Relaxed structures: Ca2SnPCl3

In Ca2SnPCl3, one P atom in 4 was replaced by Si, S or Se. All runs used one cell of 28 atoms, in which the atoms and the lattice relaxed.

Ca2SnPCl3 (P4/mmm), relaxed in PBEsol (VASP):
{"group": "P4/mmm", "cell": {"a": 5.737, "c": 5.55}, "sites": [["Ca", "2f", 0, 0.5, 0], ["Cl", "1a", 0, 0, 0], ["Cl", "2e", 0, 0.5, 0.5], ["P", "1c", 0.5, 0.5, 0], ["Sn", "1d", 0.5, 0.5, 0.5]]}

Si substituting for P in Ca2SnPCl3 (P4/mmm), 1 in 4, relaxed in PBEsol (VASP):
{"group": "I4/mmm", "cell": {"a": 11.542, "c": 11.053}, "sites": [["Ca", "8i", 0, 0.2525, 0], ["Ca", "8j", 0, 0.2485, 0.5], ["Cl", "8h", 0.2477, 0.2477, 0.5], ["Cl", "16n", 0, 0.2533, 0.2509], ["P", "2b", 0, 0, 0.5], ["P", "4c", 0, 0.5, 0], ["Si", "2a", 0, 0, 0], ["Sn", "4d", 0, 0.5, 0.25], ["Sn", "4e", 0, 0, 0.2426]]}

S substituting for P in Ca2SnPCl3 (P4/mmm), 1 in 4, relaxed in PBEsol (VASP):
{"group": "I4mm", "cell": {"a": 11.45, "c": 11.226}, "sites": [["Ca", "8d", 0, 0.2508, 0.7511], ["Ca", "8d", 0, 0.2522, 0.2511], ["Cl", "8c", 0.2479, 0.2479, 0.751], ["Cl", "8d", 0, 0.2508, 0.0007], ["Cl", "8d", 0, 0.2509, 0.5014], ["P", "2a", 0, 0, 0.2507], ["P", "4b", 0, 0.5, 0.2535], ["S", "2a", 0, 0, 0.7506], ["Sn", "2a", 0, 0, 0.0159], ["Sn", "2a", 0, 0, 0.4853], ["Sn", "4b", 0, 0.5, 0.4964]]}

Se substituting for P in Ca2SnPCl3 (P4/mmm), 1 in 4, relaxed in PBEsol (VASP):
{"group": "I4mm", "cell": {"a": 11.491, "c": 11.284}, "sites": [["Ca", "8d", 0, 0.2519, 0.251], ["Ca", "8d", 0, 0.2553, 0.751], ["Cl", "8c", 0.2488, 0.2488, 0.7508], ["Cl", "8d", 0, 0.2506, 0.0009], ["Cl", "8d", 0, 0.2507, 0.5007], ["P", "2a", 0, 0, 0.2502], ["P", "4b", 0, 0.5, 0.2553], ["Se", "2a", 0, 0, 0.75], ["Sn", "2a", 0, 0, 0.0178], ["Sn", "2a", 0, 0, 0.4828], ["Sn", "4b", 0, 0.5, 0.4943]]}
